Relaxed structures from a DFT study of CH3CH2CHC adsorbed on Si/Ti-terminated C54-TiSi2(131) (axes a < b < c)

They can include metastable forms and reference structures, such as a clean host or a free molecule. Learned potentials proposed many of the starting structures, and made any amorphous part.

A slab (C4H6Si48Ti24), relaxed in rev-vdW-DF2 with the first 36 atoms held:
82
Lattice="11.2998 0 0 -0.3276 9.7828 0 0 0 25" pbc="T T F"
Ti 2.534 0.134 6.02
Si -0.004 1.211 6
Si 8.731 2.317 6.04
Ti 6.192 3.394 6.02
Si 3.653 4.472 6
Si 1.088 5.578 6.04
Ti 9.849 6.655 6.02
Si 7.311 7.733 6
Si 4.746 8.839 6.04
Si 6.667 0.95 6.575
Si 4.103 2.057 6.615
Ti 1.564 3.134 6.596
Si 10.325 4.211 6.575
Si 7.76 5.317 6.615
Ti 5.221 6.395 6.596
Si 2.682 7.472 6.575
Si 0.117 8.578 6.615
Ti 8.879 9.656 6.596
Si 4.083 0.167 8.302
Si 1.518 1.274 8.342
Ti 10.279 2.351 8.322
Si 7.74 3.428 8.302
Si 5.175 4.535 8.342
Ti 2.636 5.612 8.322
Si 0.098 6.689 8.302
Si 8.832 7.796 8.342
Ti 6.294 8.873 8.322
Si 8.189 1.013 8.918
Ti 5.651 2.09 8.898
Si 3.112 3.168 8.878
Si 0.547 4.274 8.918
Ti 9.308 5.351 8.898
Si 6.769 6.428 8.878
Si 4.204 7.535 8.918
Ti 1.666 8.612 8.898
Si 10.427 9.69 8.878
Si 0.503 2.385 10.641
Si 4.178 5.657 10.624
Si 7.833 8.924 10.617
Si 5.593 0.253 10.668
Ti 3.045 1.321 10.67
Si 9.246 3.511 10.676
Ti 6.705 4.592 10.691
Si 1.62 6.779 10.685
Ti 10.361 7.859 10.684
Si 7.198 2.138 11.153
Ti 2.102 4.299 11.187
Si 10.871 5.413 11.163
Ti 5.747 7.571 11.211
Si 3.243 8.667 11.185
Si 0.65 9.76 11.217
Ti 9.718 1.054 11.289
Si 4.598 3.268 11.282
Si 8.262 6.542 11.279
Si 8.321 4.553 12.847
Ti 7.135 0.273 12.873
Si 4.685 1.287 12.895
Si 2.025 2.449 12.916
Ti 10.783 3.57 12.906
Ti 3.155 6.814 12.892
Si 5.639 5.745 12.991
Si 0.679 7.842 12.95
Si 9.301 8.972 12.984
Ti 2.562 0.005 13.436
Ti 6.19 3.274 13.419
Si 1.121 5.394 13.398
Si 3.628 4.332 13.492
Ti 9.881 6.504 13.475
Si 7.267 7.578 13.485
Si 4.768 8.643 13.537
Si 0.024 0.978 13.588
Si 8.647 2.133 13.644
C 10.288 2.207 14.602
H 8.993 5.917 15.325
C 10.733 3.277 15.378
H 0.483 3.282 15.704
H 10.794 6.03 15.751
H 8.772 3.749 16.105
C 9.801 5.642 16.051
C 9.805 4.116 16.238
H 9.509 6.176 16.967
H 10.073 3.905 17.29

A slab (C4H6Si48Ti24), relaxed in rev-vdW-DF2 with the first 36 atoms held:
82
Lattice="11.2998 0 0 -0.3276 9.7828 0 0 0 25" pbc="T T F"
Ti 2.534 0.134 6.02
Si -0.004 1.211 6
Si 8.731 2.317 6.04
Ti 6.192 3.394 6.02
Si 3.653 4.472 6
Si 1.088 5.578 6.04
Ti 9.849 6.655 6.02
Si 7.311 7.733 6
Si 4.746 8.839 6.04
Si 6.667 0.95 6.575
Si 4.103 2.057 6.615
Ti 1.564 3.134 6.596
Si 10.325 4.211 6.575
Si 7.76 5.317 6.615
Ti 5.221 6.395 6.596
Si 2.682 7.472 6.575
Si 0.117 8.578 6.615
Ti 8.879 9.656 6.596
Si 4.083 0.167 8.302
Si 1.518 1.274 8.342
Ti 10.279 2.351 8.322
Si 7.74 3.428 8.302
Si 5.175 4.535 8.342
Ti 2.636 5.612 8.322
Si 0.098 6.689 8.302
Si 8.832 7.796 8.342
Ti 6.294 8.873 8.322
Si 8.189 1.013 8.918
Ti 5.651 2.09 8.898
Si 3.112 3.168 8.878
Si 0.547 4.274 8.918
Ti 9.308 5.351 8.898
Si 6.769 6.428 8.878
Si 4.204 7.535 8.918
Ti 1.666 8.612 8.898
Si 10.427 9.69 8.878
Si 0.517 2.382 10.61
Si 4.163 5.651 10.631
Si 7.828 8.903 10.621
Si 5.604 0.248 10.673
Ti 3.039 1.327 10.661
Si 9.255 3.521 10.679
Ti 6.701 4.592 10.696
Si 1.612 6.782 10.677
Ti 10.356 7.853 10.679
Ti 9.73 1.04 11.208
Si 7.209 2.138 11.17
Ti 2.071 4.303 11.197
Si 10.878 5.42 11.174
Ti 5.733 7.549 11.227
Si 3.238 8.668 11.175
Si 0.949 0.003 11.284
Si 4.598 3.265 11.277
Si 8.26 6.518 11.303
Si 4.619 1.29 12.817
Ti 10.839 3.56 12.858
Si 8.34 4.54 12.925
Ti 3.153 6.809 12.887
Si 0.696 7.803 12.904
Si 9.324 8.979 12.944
Ti 7.129 0.36 12.997
Si 2.023 2.478 13.002
Si 5.63 5.714 13.006
Ti 2.225 9.777 13.444
Si 0.048 1.051 13.495
Si 8.979 2.087 13.475
Ti 6.197 3.19 13.547
Si 3.563 4.353 13.476
Si 1.105 5.388 13.527
Ti 9.863 6.527 13.451
Si 7.282 7.572 13.49
Si 4.744 8.655 13.523
C 7.509 1.661 14.55
H 4.99 3.051 15.156
C 7.133 2.594 15.523
C 5.721 2.698 15.998
H 7.851 3.281 15.992
H 5.294 1.702 16.209
H 5.908 4.677 16.876
C 5.503 3.688 17.138
H 4.434 3.809 17.361
H 6.011 3.339 18.048

A slab (C4H6Si48Ti24), relaxed in rev-vdW-DF2 with the first 36 atoms held:
82
Lattice="11.2998 0 0 -0.3276 9.7828 0 0 0 25" pbc="T T F"
Ti 2.534 0.134 6.02
Si -0.004 1.211 6
Si 8.731 2.317 6.04
Ti 6.192 3.394 6.02
Si 3.653 4.472 6
Si 1.088 5.578 6.04
Ti 9.849 6.655 6.02
Si 7.311 7.733 6
Si 4.746 8.839 6.04
Si 6.667 0.95 6.575
Si 4.103 2.057 6.615
Ti 1.564 3.134 6.596
Si 10.325 4.211 6.575
Si 7.76 5.317 6.615
Ti 5.221 6.395 6.596
Si 2.682 7.472 6.575
Si 0.117 8.578 6.615
Ti 8.879 9.656 6.596
Si 4.083 0.167 8.302
Si 1.518 1.274 8.342
Ti 10.279 2.351 8.322
Si 7.74 3.428 8.302
Si 5.175 4.535 8.342
Ti 2.636 5.612 8.322
Si 0.098 6.689 8.302
Si 8.832 7.796 8.342
Ti 6.294 8.873 8.322
Si 8.189 1.013 8.918
Ti 5.651 2.09 8.898
Si 3.112 3.168 8.878
Si 0.547 4.274 8.918
Ti 9.308 5.351 8.898
Si 6.769 6.428 8.878
Si 4.204 7.535 8.918
Ti 1.666 8.612 8.898
Si 10.427 9.69 8.878
Si 0.518 2.402 10.617
Si 4.16 5.646 10.641
Si 7.835 8.918 10.624
Si 5.605 0.257 10.685
Ti 3.046 1.337 10.684
Si 9.25 3.514 10.668
Ti 6.702 4.582 10.671
Si 1.604 6.772 10.677
Ti 10.362 7.853 10.691
Ti 9.732 1.049 11.211
Si 7.228 2.145 11.184
Si 4.635 3.238 11.217
Si 10.855 5.398 11.153
Ti 5.759 7.56 11.187
Si 3.229 8.674 11.163
Si 0.946 0.02 11.28
Ti 2.075 4.315 11.289
Si 8.255 6.528 11.281
Si 0.679 7.813 12.848
Ti 7.14 0.292 12.891
Si 4.664 1.319 12.949
Ti 10.793 3.534 12.873
Si 8.342 4.548 12.895
Si 5.681 5.711 12.917
Ti 3.141 6.83 12.906
Si 1.985 2.451 12.986
Si 9.295 9.006 12.992
Ti 6.22 3.266 13.436
Ti 9.849 6.534 13.418
Si 4.779 8.653 13.401
Si 11.253 1.056 13.486
Si 8.752 2.12 13.536
Si 7.285 7.592 13.492
Ti 2.239 9.764 13.474
Si 3.683 4.237 13.586
Si 1.005 5.392 13.644
C 2.647 5.465 14.602
H 1.354 9.166 15.325
C 3.09 6.532 15.382
H 4.141 6.541 15.706
H 3.147 9.285 15.777
H 1.128 6.995 16.11
C 2.152 8.892 16.062
C 2.16 7.366 16.245
H 1.845 9.422 16.976
H 2.429 7.153 17.296

A slab (C4H6Si48Ti24), relaxed in rev-vdW-DF2 with the first 36 atoms held:
82
Lattice="11.2998 0 0 -0.3276 9.7828 0 0 0 25" pbc="T T F"
Ti 2.534 0.134 6.02
Si -0.004 1.211 6
Si 8.731 2.317 6.04
Ti 6.192 3.394 6.02
Si 3.653 4.472 6
Si 1.088 5.578 6.04
Ti 9.849 6.655 6.02
Si 7.311 7.733 6
Si 4.746 8.839 6.04
Si 6.667 0.95 6.575
Si 4.103 2.057 6.615
Ti 1.564 3.134 6.596
Si 10.325 4.211 6.575
Si 7.76 5.317 6.615
Ti 5.221 6.395 6.596
Si 2.682 7.472 6.575
Si 0.117 8.578 6.615
Ti 8.879 9.656 6.596
Si 4.083 0.167 8.302
Si 1.518 1.274 8.342
Ti 10.279 2.351 8.322
Si 7.74 3.428 8.302
Si 5.175 4.535 8.342
Ti 2.636 5.612 8.322
Si 0.098 6.689 8.302
Si 8.832 7.796 8.342
Ti 6.294 8.873 8.322
Si 8.189 1.013 8.918
Ti 5.651 2.09 8.898
Si 3.112 3.168 8.878
Si 0.547 4.274 8.918
Ti 9.308 5.351 8.898
Si 6.769 6.428 8.878
Si 4.204 7.535 8.918
Ti 1.666 8.612 8.898
Si 10.427 9.69 8.878
Si 0.516 2.381 10.613
Si 4.162 5.652 10.626
Si 7.836 8.907 10.618
Si 5.608 0.249 10.666
Ti 3.041 1.32 10.657
Si 9.261 3.518 10.673
Ti 6.701 4.587 10.687
Si 1.61 6.78 10.681
Ti 10.36 7.847 10.675
Ti 9.724 1.048 11.239
Si 7.212 2.148 11.186
Ti 2.078 4.302 11.22
Si 10.878 5.413 11.183
Ti 5.737 7.553 11.207
Si 3.242 8.662 11.181
Si 0.947 0.001 11.285
Si 4.589 3.266 11.262
Si 8.261 6.522 11.29
Si 4.629 1.28 12.812
Ti 10.828 3.548 12.875
Si 8.324 4.552 12.916
Ti 3.149 6.799 12.892
Si 0.693 7.802 12.907
Si 9.318 8.967 12.945
Ti 7.134 0.334 12.967
Si 2.002 2.455 12.966
Si 5.62 5.721 12.965
Si 0.031 1.039 13.496
Si 8.885 2.146 13.518
Ti 6.188 3.209 13.528
Si 3.615 4.314 13.486
Si 1.094 5.389 13.538
Ti 9.856 6.523 13.453
Si 7.272 7.556 13.489
Si 4.759 8.63 13.52
Ti 2.229 9.773 13.45
C 7.43 1.609 14.562
C 6.861 2.35 15.594
H 5.89 1.984 15.981
H 8.504 3.656 16.049
H 6.454 5.143 16.045
C 7.564 3.317 16.52
C 6.699 4.517 16.919
H 7.862 2.768 17.434
H 5.75 4.187 17.369
H 7.216 5.155 17.65

A slab (C4H6Si48Ti24), relaxed in rev-vdW-DF2 with the first 36 atoms held:
82
Lattice="11.2998 0 0 -0.3276 9.7828 0 0 0 25" pbc="T T F"
Ti 2.534 0.134 6.02
Si -0.004 1.211 6
Si 8.731 2.317 6.04
Ti 6.192 3.394 6.02
Si 3.653 4.472 6
Si 1.088 5.578 6.04
Ti 9.849 6.655 6.02
Si 7.311 7.733 6
Si 4.746 8.839 6.04
Si 6.667 0.95 6.575
Si 4.103 2.057 6.615
Ti 1.564 3.134 6.596
Si 10.325 4.211 6.575
Si 7.76 5.317 6.615
Ti 5.221 6.395 6.596
Si 2.682 7.472 6.575
Si 0.117 8.578 6.615
Ti 8.879 9.656 6.596
Si 4.083 0.167 8.302
Si 1.518 1.274 8.342
Ti 10.279 2.351 8.322
Si 7.74 3.428 8.302
Si 5.175 4.535 8.342
Ti 2.636 5.612 8.322
Si 0.098 6.689 8.302
Si 8.832 7.796 8.342
Ti 6.294 8.873 8.322
Si 8.189 1.013 8.918
Ti 5.651 2.09 8.898
Si 3.112 3.168 8.878
Si 0.547 4.274 8.918
Ti 9.308 5.351 8.898
Si 6.769 6.428 8.878
Si 4.204 7.535 8.918
Ti 1.666 8.612 8.898
Si 10.427 9.69 8.878
Si 0.519 2.38 10.609
Si 4.17 5.65 10.633
Si 7.826 8.908 10.625
Si 5.61 0.248 10.67
Ti 3.043 1.325 10.664
Si 9.259 3.519 10.668
Ti 6.701 4.59 10.685
Si 1.614 6.78 10.679
Ti 10.356 7.852 10.683
Ti 9.729 1.036 11.217
Si 7.218 2.15 11.22
Ti 2.077 4.301 11.2
Si 10.884 5.414 11.169
Ti 5.74 7.557 11.229
Si 3.242 8.667 11.175
Si 0.95 0.003 11.289
Si 4.602 3.264 11.28
Si 8.261 6.518 11.278
Si 4.631 1.282 12.814
Ti 10.83 3.555 12.858
Si 8.326 4.533 12.919
Ti 3.146 6.807 12.885
Si 0.694 7.799 12.905
Ti 7.124 0.302 12.971
Si 2.008 2.477 12.995
Si 5.627 5.721 13.007
Si 9.326 8.966 12.955
Ti 9.871 6.506 13.446
Ti 2.223 9.776 13.439
Si 0.027 1.056 13.5
Si 8.909 2.137 13.483
Si 3.587 4.339 13.485
Si 1.117 5.368 13.527
Si 7.293 7.554 13.488
Si 4.738 8.641 13.508
Ti 6.198 3.188 13.557
C 7.505 1.765 14.591
H 4.865 2.45 15.234
C 7.224 0.883 15.604
H 7.96 0.145 15.949
H 5.291 0.242 16.348
C 5.326 2.41 16.25
H 6.028 3.251 16.385
C 6.013 1.068 16.484
H 4.472 2.573 16.925
H 6.344 0.992 17.536
